Relaxed structures from a DFT study of the Σ83 (119)[1-10] symmetric tilt grain boundary in diamond-cubic Si

They can include metastable forms and reference structures, such as a clean host or a free molecule. Learned potentials proposed many of the starting structures, and made any amorphous part.

One form of the boundary (Si208), relaxed in r2SCAN:
208
Lattice="7.6993 0 0 -1.9248 17.536 0 0 0 31.4141" pbc="T T T"
Si -0.007 3.421 0.037
Si 3.802 13.131 0.295
Si -0.03 13.044 0.364
Si 3.817 7.212 0.586
Si 3.833 16.85 0.746
Si 0.017 7.168 0.832
Si -0.014 16.838 0.769
Si 5.677 3.154 1.186
Si 1.966 3.188 1.267
Si 3.827 11.07 1.433
Si -0.013 10.949 1.554
Si 5.664 7.024 2.007
Si -0.054 14.764 1.951
Si 3.782 14.793 1.95
Si 2.029 6.948 2.095
Si 1.912 1.095 2.272
Si 5.764 1.085 2.257
Si 5.093 4.863 2.679
Si 2.686 4.792 2.829
Si 1.974 10.796 2.915
Si 5.694 10.813 2.911
Si 1.85 14.567 3.327
Si 5.71 14.59 3.313
Si 3.844 0.913 3.55
Si -0.011 0.978 3.596
Si 2.615 8.613 3.682
Si 5.078 8.62 3.673
Si 1.926 12.539 4.627
Si 5.739 12.565 4.631
Si 5.878 4.115 4.698
Si 1.787 16.448 4.728
Si 5.666 16.475 4.719
Si 2.205 3.913 4.951
Si 0.115 2.844 5.05
Si 4.188 2.557 5.182
Si 1.999 8.019 5.891
Si 5.709 8.036 5.887
Si -0.004 12.578 6.048
Si 3.715 16.556 6.013
Si 3.833 12.646 6.099
Si -0.149 16.472 6.087
Si 1.954 5.669 6.447
Si 5.74 5.682 6.409
Si 5.224 1.193 6.853
Si 0.008 8.799 6.931
Si 3.852 8.766 7.145
Si 7.386 2.107 7.26
Si 0 14.557 7.37
Si 3.833 14.684 7.414
Si 1.34 0.561 7.746
Si -0.016 5.44 7.707
Si 3.846 5.292 7.763
Si 0.006 10.968 7.818
Si 3.848 10.995 7.877
Si 3.52 1.273 8.425
Si 5.803 14.815 8.731
Si 0.014 7.419 8.83
Si 1.907 14.903 8.757
Si 3.87 7.279 8.938
Si -0.085 3.589 9.092
Si 3.764 3.465 9.257
Si 5.793 11.149 9.252
Si 1.916 11.181 9.264
Si -1.645 16.992 9.622
Si 1.991 17.031 9.877
Si 1.917 7.467 10.171
Si 5.813 7.465 10.171
Si 1.926 13.249 10.412
Si 5.794 13.204 10.394
Si 1.823 3.651 10.539
Si 5.744 3.651 10.52
Si 4.056 17.362 10.956
Si 1.931 9.593 11.075
Si 5.786 9.583 11.068
Si 0.068 17.261 11.204
Si 1.871 5.709 11.721
Si 5.787 5.695 11.699
Si 3.883 13.486 11.727
Si -0.001 13.478 11.757
Si 5.827 1.916 12.104
Si 1.924 1.917 12.154
Si 0.003 9.742 12.426
Si 3.865 9.752 12.415
Si 3.971 15.677 12.639
Si 0.015 15.6 12.807
Si 3.852 5.907 13.012
Si -0.026 5.915 13.08
Si -0.005 11.83 13.436
Si 3.886 11.845 13.42
Si 0.006 2.154 13.513
Si 3.891 2.157 13.469
Si 2.021 15.928 13.961
Si -0.021 8.032 14.109
Si 3.873 8.012 14.069
Si 5.792 15.842 14.133
Si 0.014 4.222 14.695
Si 3.906 4.23 14.653
Si 1.947 12.051 14.691
Si 5.785 11.996 14.796
Si 0.007 0.46 15.131
Si 3.877 0.472 15.103
Si 1.946 8.162 15.418
Si 5.761 8.237 15.514
Si 1.99 14.232 15.539
Si 5.781 14.115 15.745
Si 1.973 4.405 16.002
Si 5.804 4.493 16.071
Si 1.958 10.324 16.293
Si 1.941 0.686 16.453
Si 5.789 0.698 16.476
Si 5.757 10.368 16.539
Si 0.098 14.382 16.893
Si 3.809 14.348 16.974
Si 1.947 6.466 17.14
Si 5.788 6.587 17.261
Si 1.992 2.743 17.658
Si 5.828 2.772 17.658
Si 0.11 10.512 17.714
Si 3.746 10.588 17.802
Si 3.862 16.441 17.979
Si 0.01 16.451 17.965
Si 0.681 12.673 18.386
Si 3.089 12.744 18.536
Si 0.081 6.723 18.619
Si 3.8 6.74 18.622
Si 0.065 2.946 19.02
Si 3.925 2.969 19.034
Si 1.931 16.623 19.257
Si 5.785 16.558 19.303
Si 0.696 8.916 19.38
Si 3.159 8.923 19.39
Si 0.036 4.972 20.338
Si 3.848 4.997 20.334
Si 0.108 1.061 20.426
Si 3.988 1.088 20.435
Si -0.103 13.421 20.405
Si 3.569 13.623 20.658
Si 5.659 14.692 20.757
Si 1.587 14.979 20.889
Si 0.065 9.5 21.595
Si 3.775 9.517 21.598
Si 2.059 0.98 21.72
Si 5.924 1.064 21.794
Si 1.941 4.891 21.806
Si 5.778 4.958 21.755
Si 0.035 11.854 22.116
Si 3.821 11.867 22.154
Si 5.766 8.737 22.638
Si 0.55 16.343 22.56
Si 1.923 8.77 22.852
Si -1.611 15.43 22.967
Si 1.942 2.852 23.121
Si 5.774 2.979 23.077
Si 5.79 12.096 23.414
Si 5.768 6.568 23.525
Si 1.928 12.244 23.47
Si 4.435 16.975 23.454
Si 1.927 6.541 23.584
Si 2.255 16.263 24.132
Si -0.028 2.721 24.438
Si 3.867 2.633 24.464
Si 5.76 10.117 24.537
Si 1.904 10.257 24.645
Si 5.859 13.947 24.799
Si -0.018 6.387 24.959
Si 3.858 6.355 24.971
Si 2.011 14.071 24.964
Si 7.42 0.544 25.33
Si 3.784 0.505 25.584
Si -0.039 10.071 25.878
Si 3.857 10.069 25.878
Si -0.019 4.332 26.101
Si 3.848 4.287 26.119
Si 0.031 13.885 26.227
Si 3.951 13.885 26.246
Si 1.718 0.174 26.663
Si 3.844 7.943 26.782
Si -0.012 7.953 26.775
Si 5.706 0.275 26.911
Si 1.892 4.05 27.434
Si -0.013 11.841 27.406
Si 3.903 11.827 27.428
Si 5.776 4.059 27.464
Si -0.053 15.62 27.811
Si 3.85 15.619 27.861
Si 1.909 7.784 28.122
Si 5.772 7.794 28.134
Si 1.803 1.859 28.346
Si 5.759 1.936 28.514
Si 1.922 11.629 28.719
Si 5.801 11.621 28.787
Si 1.889 5.691 29.127
Si 5.779 5.706 29.143
Si 1.883 15.379 29.176
Si 5.769 15.382 29.22
Si 3.754 1.608 29.668
Si -0.017 1.694 29.84
Si 1.902 9.524 29.776
Si 5.796 9.504 29.816
Si 3.827 5.485 30.399
Si 1.869 13.306 30.361
Si 5.761 13.314 30.402
Si -0.011 5.54 30.503
Si 1.897 17.064 30.81
Si 5.768 17.076 30.838
Si 3.829 9.374 31.125
Si 3.784 3.304 31.246
Si 0.013 9.299 31.221

One form of the boundary (Si208), relaxed in r2SCAN:
208
Lattice="7.6993 0 0 -1.9248 17.536 0 0 0 31.4989" pbc="T T T"
Si 0.207 3.39 0.033
Si 3.912 13.07 0.314
Si 0.069 12.994 0.392
Si 3.991 7.156 0.612
Si 0.146 16.803 0.777
Si 3.98 16.814 0.764
Si 0.167 7.114 0.856
Si 5.9 3.152 1.198
Si 2.188 3.163 1.276
Si 3.911 11.023 1.478
Si 0.063 10.903 1.59
Si 3.873 14.745 1.944
Si 0.032 14.728 1.961
Si 2.2 6.893 2.106
Si 5.831 6.966 2.063
Si 5.904 1.077 2.242
Si 2.096 1.063 2.268
Si 2.964 4.765 2.843
Si 5.405 4.785 2.79
Si 2.037 10.758 2.959
Si 5.766 10.768 2.963
Si 1.937 14.527 3.318
Si 5.775 14.536 3.311
Si 0.142 0.916 3.525
Si 4.011 0.909 3.58
Si 2.691 8.565 3.713
Si 5.161 8.568 3.715
Si 1.927 12.532 4.666
Si 5.749 12.544 4.667
Si 1.858 16.417 4.687
Si 5.694 16.434 4.672
Si 6.213 3.972 4.848
Si 2.475 3.904 4.941
Si 0.553 2.617 5.082
Si 4.443 2.526 5.243
Si 2.004 7.969 5.915
Si 5.731 7.975 5.94
Si 3.746 16.534 6.009
Si -0.108 16.571 5.984
Si -0.03 12.648 6.105
Si 3.817 12.635 6.133
Si 1.966 5.603 6.465
Si 5.777 5.605 6.466
Si 1.455 1.2 6.895
Si 5.328 1.128 6.974
Si 0.013 8.761 6.983
Si 3.85 8.741 7.168
Si -0.104 14.714 7.406
Si 3.743 14.691 7.43
Si 0.001 5.285 7.758
Si 3.846 5.282 7.806
Si -0.038 10.977 7.854
Si 3.804 10.983 7.902
Si 3.425 1.369 8.276
Si 7.309 1.379 8.272
Si 1.796 14.964 8.779
Si 5.66 14.968 8.764
Si 0.008 7.316 8.862
Si 3.848 7.277 8.973
Si -0.138 3.494 9.285
Si 3.702 3.477 9.302
Si 1.86 11.204 9.295
Si 5.731 11.201 9.283
Si 1.65 17.124 9.827
Si 5.528 17.135 9.8
Si 1.889 7.48 10.213
Si 5.79 7.478 10.198
Si 1.809 13.291 10.429
Si 5.677 13.295 10.402
Si 1.781 3.699 10.646
Si 5.643 3.687 10.628
Si 1.856 9.615 11.108
Si 5.721 9.611 11.092
Si 3.625 17.368 11.141
Si -0.255 17.369 11.178
Si 5.694 5.747 11.771
Si 1.814 5.762 11.801
Si -0.131 13.526 11.777
Si 3.75 13.519 11.76
Si 1.779 1.971 12.241
Si 5.641 1.955 12.218
Si 3.787 9.768 12.448
Si -0.079 9.774 12.466
Si -0.212 15.67 12.79
Si 3.69 15.674 12.758
Si -0.111 5.959 13.136
Si 3.771 5.967 13.101
Si 3.762 11.864 13.447
Si -0.135 11.872 13.462
Si -0.148 2.192 13.589
Si 3.728 2.212 13.571
Si 1.754 15.95 14.043
Si 3.77 8.068 14.149
Si -0.123 8.076 14.171
Si 5.58 15.88 14.165
Si 3.796 4.288 14.736
Si 1.812 12.075 14.722
Si -0.097 4.271 14.756
Si 5.651 12.028 14.834
Si 3.714 0.507 15.166
Si 7.553 0.487 15.193
Si 1.831 8.212 15.497
Si 5.658 8.287 15.588
Si 1.758 14.24 15.599
Si 5.568 14.147 15.782
Si 1.863 4.466 16.064
Si 5.706 4.542 16.141
Si 1.784 10.38 16.361
Si 1.794 0.722 16.513
Si 5.628 0.733 16.526
Si 5.608 10.422 16.606
Si -0.126 14.384 16.947
Si 3.586 14.373 17.025
Si 1.864 6.513 17.228
Si 5.712 6.633 17.34
Si 1.901 2.791 17.694
Si 5.743 2.808 17.71
Si -0.056 10.57 17.813
Si 3.574 10.643 17.855
Si -0.13 16.459 17.992
Si 3.679 16.473 18.017
Si 0.369 12.751 18.539
Si 2.811 12.772 18.592
Si 0.008 6.768 18.713
Si 3.737 6.778 18.708
Si -0.001 3 19.06
Si 3.838 3.009 19.067
Si 1.764 16.627 19.33
Si 5.633 16.62 19.274
Si 0.613 8.968 19.464
Si 3.084 8.971 19.462
Si 0.08 1.102 20.422
Si 3.916 1.119 20.436
Si 0.025 4.992 20.417
Si 3.848 5.004 20.415
Si -0.438 13.564 20.598
Si 3.3 13.632 20.69
Si 5.221 14.919 20.832
Si 1.332 15.01 20.993
Si 5.883 0.965 21.733
Si 0.043 9.561 21.689
Si 3.771 9.567 21.664
Si 2.028 1.002 21.758
Si 1.958 4.901 21.883
Si 5.805 4.888 21.855
Si -0.003 11.931 22.215
Si 3.809 11.933 22.214
Si 4.32 16.336 22.645
Si 5.761 8.775 22.732
Si 0.446 16.408 22.723
Si 1.925 8.795 22.917
Si 2.031 2.845 23.18
Si 5.879 2.823 23.156
Si 5.774 12.251 23.507
Si 5.813 6.559 23.603
Si 1.929 12.254 23.555
Si 1.97 6.553 23.651
Si -1.534 16.157 24.022
Si 2.35 16.167 24.026
Si 0.115 2.568 24.514
Si 3.979 2.572 24.528
Si 5.766 10.22 24.612
Si 1.926 10.259 24.723
Si 0.043 6.335 25.032
Si 3.914 6.332 25.044
Si 5.912 14.042 25.034
Si 2.072 14.059 25.052
Si 0.246 0.401 25.549
Si 4.124 0.412 25.577
Si -0.015 10.058 25.948
Si 3.886 10.056 25.963
Si 0.098 4.241 26.151
Si 3.966 4.245 26.178
Si 0.132 13.849 26.378
Si 3.993 13.837 26.395
Si 0.053 7.925 26.841
Si 2.149 0.168 26.891
Si 6.03 0.167 26.927
Si 3.919 7.921 26.857
Si 2.025 4.017 27.509
Si 5.906 4.01 27.527
Si 0.08 11.789 27.52
Si 3.96 11.774 27.55
Si 0.134 15.581 27.967
Si 3.996 15.565 27.991
Si 1.987 7.768 28.198
Si 5.854 7.762 28.216
Si 2.085 1.862 28.508
Si 5.987 1.866 28.539
Si 2.003 11.569 28.85
Si 5.886 11.577 28.886
Si 2.013 5.672 29.197
Si 5.91 5.664 29.211
Si 2.047 15.324 29.32
Si 5.922 15.344 29.339
Si 4.02 1.586 29.792
Si 0.194 1.656 29.914
Si 2.005 9.468 29.899
Si 5.898 9.46 29.92
Si 3.963 5.461 30.471
Si 1.979 13.248 30.485
Si 5.871 13.265 30.505
Si 0.124 5.508 30.584
Si -1.778 17.049 30.942
Si 2.06 17.029 30.915
Si 3.944 9.324 31.247
Si 4.016 3.296 31.348
Si 0.116 9.249 31.337

One form of the boundary (Si208), relaxed in r2SCAN:
208
Lattice="7.6993 0 0 1.9248 17.536 0 0 0 31.4995" pbc="T T T"
Si 2.746 6.815 0.162
Si 6.597 6.799 0.175
Si 2.815 16.535 0.394
Si 6.664 16.533 0.392
Si 2.679 10.645 0.724
Si 6.574 10.626 0.705
Si 0.858 2.8 1.049
Si 4.722 2.815 1.061
Si 2.792 14.439 1.394
Si 6.604 14.434 1.382
Si 0.836 6.571 1.522
Si 4.667 6.565 1.517
Si 4.639 10.367 1.989
Si 0.842 0.692 2.102
Si 4.724 0.703 2.088
Si 8.473 10.42 2.103
Si 0.902 4.486 2.679
Si 4.717 4.491 2.689
Si 8.535 14.23 2.67
Si 4.698 14.275 2.751
Si 4.671 8.271 3.109
Si 8.521 8.276 3.127
Si 2.79 0.559 3.448
Si 6.618 0.484 3.505
Si 4.646 12.079 3.549
Si 8.46 12.157 3.715
Si 6.67 4.294 4.006
Si 2.819 4.232 4.077
Si 8.479 15.812 4.395
Si 4.675 15.997 4.437
Si 2.756 8.037 4.456
Si 6.592 8.05 4.46
Si 2.764 11.92 4.893
Si 6.478 11.951 4.97
Si 6.669 2.243 5.172
Si 2.823 2.14 5.269
Si 2.86 5.964 5.644
Si 6.707 5.974 5.635
Si 2.709 15.716 5.724
Si 6.576 15.675 5.819
Si 2.757 9.84 5.933
Si 6.568 9.845 5.952
Si 3.249 13.564 6.481
Si 5.711 13.563 6.541
Si 0.847 1.986 6.644
Si 4.815 1.988 6.652
Si 0.953 5.763 6.999
Si 4.808 5.759 7.002
Si 8.518 9.678 7.209
Si 4.654 9.68 7.269
Si 2.132 17.32 7.388
Si 7.341 17.316 7.403
Si 0.963 3.765 8.349
Si 4.833 3.766 8.355
Si 4.884 7.649 8.374
Si 1.038 7.662 8.357
Si 2.441 12.736 8.533
Si 6.196 12.675 8.631
Si 8.108 11.375 8.768
Si 4.22 11.301 8.931
Si 2.813 16.735 9.6
Si 6.783 16.737 9.629
Si 2.988 7.766 9.689
Si 6.849 7.799 9.676
Si 2.917 3.866 9.796
Si 6.769 3.878 9.814
Si 2.856 14.371 10.148
Si 6.728 14.366 10.161
Si 7.209 9.965 10.586
Si 3.333 9.896 10.657
Si 4.803 17.525 10.673
Si 8.665 17.509 10.849
Si 2.988 5.919 11.103
Si 6.848 5.946 11.104
Si 2.93 2.201 11.544
Si 8.668 14.037 11.479
Si 4.812 14.06 11.461
Si 6.781 2.219 11.583
Si 1.356 10.137 11.964
Si 5.235 10.141 11.96
Si 4.934 6.203 12.45
Si 1.086 6.19 12.464
Si 8.668 16.037 12.649
Si 4.806 16.089 12.559
Si 1.025 2.431 12.974
Si 4.86 2.435 12.974
Si 8.805 12.244 12.989
Si 4.957 12.256 12.974
Si 1.216 8.359 13.493
Si 5.08 8.358 13.511
Si 2.919 16.245 13.898
Si 6.732 16.246 13.886
Si 1.073 4.515 14.109
Si 4.918 4.532 14.091
Si 3.029 12.455 14.322
Si 6.873 12.461 14.328
Si 1.027 0.845 14.787
Si 4.873 0.842 14.784
Si 3.114 8.609 14.842
Si 6.99 8.586 14.857
Si 6.846 4.747 15.455
Si 3.012 4.76 15.452
Si 2.995 14.512 15.468
Si 6.825 14.528 15.476
Si 3.027 10.737 15.924
Si 6.879 10.721 15.912
Si 2.96 1.003 16.142
Si 6.809 1.001 16.144
Si 3.05 6.91 16.454
Si 6.945 6.891 16.474
Si 4.902 14.722 16.811
Si 8.766 14.736 16.799
Si 3.02 3.102 17.132
Si 6.832 3.097 17.144
Si 4.957 10.971 17.266
Si 8.788 10.965 17.271
Si 4.986 7.169 17.739
Si 4.9 16.833 17.837
Si 1.151 7.116 17.853
Si 8.782 16.844 17.851
Si 1.089 3.306 18.42
Si 4.907 13.045 18.438
Si 8.722 13.05 18.429
Si 4.926 3.261 18.501
Si 1.103 9.26 18.877
Si 4.953 9.265 18.858
Si 6.834 16.977 19.198
Si 4.978 5.457 19.299
Si 3.006 17.052 19.254
Si 1.165 5.379 19.465
Si 2.955 13.242 19.755
Si 6.806 13.304 19.827
Si 1.145 1.724 20.145
Si 4.949 1.539 20.187
Si 3.032 9.486 20.21
Si 6.868 9.499 20.206
Si 6.86 5.616 20.642
Si 3.146 5.585 20.72
Si 2.955 15.293 20.922
Si 6.801 15.396 21.019
Si 2.917 11.562 21.385
Si 6.764 11.572 21.393
Si 6.915 1.82 21.474
Si 3.048 1.861 21.569
Si 3.056 7.691 21.702
Si 6.867 7.696 21.682
Si 6.375 3.972 22.23
Si 3.913 3.973 22.29
Si 4.809 15.548 22.402
Si 8.778 15.55 22.394
Si 8.671 11.773 22.749
Si 4.816 11.777 22.752
Si 1.106 7.858 22.959
Si 4.97 7.856 23.019
Si 7.492 0.216 23.138
Si 2.283 0.22 23.153
Si 4.741 9.887 24.124
Si 8.586 9.874 24.107
Si 4.791 13.77 24.105
Si 8.662 13.771 24.099
Si 7.184 4.8 24.283
Si 3.429 4.861 24.381
Si 1.516 6.161 24.518
Si 5.404 6.235 24.68
Si 6.811 0.801 25.349
Si 2.841 0.8 25.379
Si 2.775 9.737 25.425
Si 6.636 9.77 25.438
Si 6.707 13.67 25.545
Si 2.855 13.658 25.564
Si 2.897 3.17 25.91
Si 6.768 3.165 25.897
Si 2.415 7.571 26.336
Si 4.822 0.011 26.423
Si 6.291 7.64 26.407
Si 0.959 0.027 26.599
Si 2.777 11.59 26.854
Si 6.636 11.617 26.853
Si 0.956 3.499 27.229
Si 4.812 3.476 27.211
Si 2.843 15.317 27.333
Si 6.694 15.335 27.293
Si 4.389 7.395 27.71
Si 8.268 7.399 27.713
Si 4.69 11.333 28.2
Si 8.538 11.346 28.214
Si 4.819 1.447 28.309
Si 0.957 1.5 28.399
Si 0.82 5.292 28.739
Si 4.668 5.28 28.724
Si 4.764 15.101 28.724
Si 8.599 15.105 28.724
Si 8.408 9.177 29.242
Si 4.544 9.178 29.261
Si 2.893 1.29 29.636
Si 6.705 1.291 29.648
Si 4.706 13.004 29.841
Si 8.551 13.021 29.859
Si 2.751 5.075 30.078
Si 6.595 5.081 30.071
Si 4.751 16.694 30.533
Si 8.598 16.691 30.537
Si 6.51 8.927 30.591
Si 2.635 8.95 30.606
Si 2.799 3.008 31.226
Si 6.629 3.024 31.218
Si 2.778 12.789 31.205
Si 6.612 12.776 31.202

One form of the boundary (Si208), relaxed in r2SCAN:
208
Lattice="7.6993 0 0 1.9248 17.536 0 0 0 31.2713" pbc="T T T"
Si 7.443 1.612 0.494
Si 3.585 1.686 0.622
Si 1.887 9.533 0.582
Si 5.691 9.528 0.599
Si 7.587 5.48 1.225
Si 1.835 13.329 1.158
Si 5.64 13.347 1.18
Si 3.731 5.531 1.337
Si 9.469 17.072 1.628
Si 5.611 17.093 1.658
Si 7.638 9.386 1.915
Si 3.774 9.309 2.008
Si 7.499 3.3 2.073
Si 3.638 3.401 2.259
Si 7.591 13.154 2.493
Si 3.734 13.073 2.57
Si 7.591 7.224 2.8
Si 3.685 16.858 3.005
Si 7.551 16.874 2.997
Si 3.727 7.182 3.05
Si 1.654 3.154 3.472
Si 5.638 3.166 3.453
Si 7.631 11.089 3.621
Si 3.781 10.965 3.735
Si 3.716 14.78 4.176
Si 7.574 14.8 4.162
Si 1.693 6.969 4.271
Si 5.759 7.019 4.253
Si 1.748 1.091 4.548
Si 5.636 1.105 4.537
Si 0.991 4.827 4.984
Si 6.258 4.845 4.964
Si 1.805 10.809 5.085
Si 5.776 10.819 5.091
Si 1.792 14.58 5.54
Si 5.651 14.593 5.534
Si 3.695 0.967 5.842
Si 7.535 0.952 5.893
Si 1.16 8.636 5.864
Si 6.397 8.642 5.872
Si 1.892 12.529 6.805
Si 5.768 12.543 6.807
Si 5.554 4.058 7.034
Si 9.458 16.44 6.979
Si 5.614 16.463 6.968
Si 1.591 4.019 7.068
Si 3.555 2.787 7.342
Si 7.379 2.686 7.507
Si 1.836 8.06 8.06
Si 5.808 8.064 8.084
Si 3.856 12.557 8.225
Si 7.708 12.558 8.254
Si 3.682 16.435 8.29
Si 7.528 16.434 8.297
Si 1.877 5.724 8.61
Si 5.77 5.726 8.624
Si 3.825 8.812 9.126
Si 7.688 8.788 9.317
Si 3.395 1.941 9.581
Si 3.932 14.518 9.555
Si 7.784 14.525 9.575
Si 7.234 1.861 9.694
Si 1.432 0.579 9.895
Si 5.233 0.587 9.888
Si 3.828 5.436 9.895
Si 7.689 5.423 9.945
Si 3.875 10.969 10.01
Si 7.732 10.983 10.057
Si 2.056 14.789 10.915
Si 5.889 14.793 10.902
Si 3.836 7.415 11.016
Si 7.697 7.365 11.132
Si 7.649 3.541 11.296
Si 3.789 3.56 11.258
Si 1.979 11.158 11.445
Si 5.807 11.153 11.433
Si 2.451 16.957 11.824
Si 6.261 16.97 11.793
Si 5.748 7.47 12.346
Si 1.954 7.474 12.363
Si 5.741 3.617 12.637
Si 2.038 13.204 12.611
Si 5.872 13.204 12.581
Si 1.913 3.626 12.655
Si 5.815 9.587 13.245
Si 4.307 17.303 13.195
Si 8.121 17.292 13.159
Si 1.98 9.593 13.262
Si 5.771 5.663 13.833
Si 1.956 5.677 13.863
Si 3.988 13.485 13.93
Si 7.804 13.477 13.915
Si 5.926 1.877 14.231
Si 2.092 1.897 14.259
Si 3.914 9.758 14.6
Si 7.747 9.753 14.586
Si 7.952 15.652 14.849
Si 4.159 15.654 14.869
Si 3.897 5.883 15.203
Si 7.714 5.893 15.165
Si 4.017 2.113 15.632
Si 7.838 2.135 15.612
Si 3.982 11.845 15.612
Si 7.784 11.839 15.602
Si 2.181 15.924 16.129
Si 3.933 8.008 16.234
Si 7.738 8.003 16.218
Si 6.039 15.85 16.258
Si 3.984 4.189 16.816
Si 7.79 4.207 16.794
Si 2.038 12.056 16.861
Si 5.893 12.005 16.973
Si 4.013 0.443 17.294
Si 0.155 0.464 17.264
Si 1.986 8.15 17.551
Si 5.85 8.227 17.644
Si 2.125 14.236 17.709
Si 5.986 14.135 17.894
Si 2.033 4.382 18.128
Si 5.89 4.463 18.206
Si 2.034 10.312 18.435
Si 2.073 0.662 18.633
Si 5.939 0.678 18.641
Si 5.897 10.354 18.686
Si 3.986 14.37 19.088
Si 7.97 14.382 19.108
Si 1.993 6.447 19.257
Si 5.843 6.571 19.371
Si 2.05 2.736 19.798
Si 5.909 2.756 19.812
Si 3.865 10.517 19.889
Si 7.931 10.567 19.907
Si 3.988 16.431 20.173
Si 7.876 16.445 20.184
Si 3.366 12.691 20.599
Si 8.633 12.709 20.619
Si 3.848 6.717 20.726
Si 7.819 6.727 20.72
Si 3.974 2.943 21.17
Si 7.832 2.956 21.176
Si 3.227 8.894 21.507
Si 8.464 8.9 21.5
Si 2.089 16.584 21.529
Si 5.929 16.569 21.477
Si 3.856 4.993 22.442
Si 7.732 5.007 22.441
Si 0.167 1.096 22.615
Si 4.01 1.073 22.603
Si 4.071 13.478 22.67
Si 8.033 13.517 22.704
Si 6.069 14.749 22.977
Si 2.245 14.85 23.143
Si 3.816 9.472 23.719
Si 7.788 9.476 23.695
Si 2.096 1.102 23.933
Si 5.942 1.101 23.926
Si 1.916 4.978 23.889
Si 5.769 4.979 23.861
Si 7.747 11.812 24.246
Si 3.854 11.81 24.26
Si 5.799 8.724 24.762
Si 1.936 8.748 24.952
Si 1.84 3.011 25.211
Si 5.692 3.018 25.19
Si 6.229 15.596 25.217
Si 2.39 15.675 25.33
Si 5.796 12.1 25.53
Si 4.391 16.949 25.523
Si 8.192 16.957 25.53
Si 5.749 6.567 25.646
Si 1.936 12.113 25.58
Si 1.892 6.553 25.693
Si 3.735 2.743 26.538
Si 7.568 2.747 26.551
Si 5.788 10.121 26.651
Si 1.927 10.171 26.768
Si 1.976 13.995 26.931
Si 5.835 13.976 26.894
Si 3.817 6.383 27.068
Si 7.645 6.378 27.081
Si 3.363 0.566 27.429
Si 7.173 0.579 27.46
Si 3.876 10.066 27.982
Si 7.671 10.062 27.999
Si 3.753 4.332 28.217
Si 7.586 4.332 28.247
Si 3.883 13.919 28.273
Si 7.711 13.91 28.291
Si 1.503 0.245 28.795
Si 5.317 0.233 28.83
Si 3.809 7.949 28.881
Si 7.645 7.943 28.897
Si 3.853 11.873 29.469
Si 7.668 11.859 29.499
Si 1.82 4.059 29.55
Si 5.636 4.051 29.566
Si 7.532 15.639 29.895
Si 3.698 15.659 29.867
Si 1.877 7.783 30.221
Si 5.71 7.778 30.236
Si 1.672 1.884 30.485
Si 5.466 1.882 30.505
Si 1.911 11.643 30.801
Si 5.727 11.654 30.839
Si 1.84 5.697 31.237
Si 5.642 5.691 31.248
Si 1.786 15.401 31.247
Si 5.607 15.423 31.268
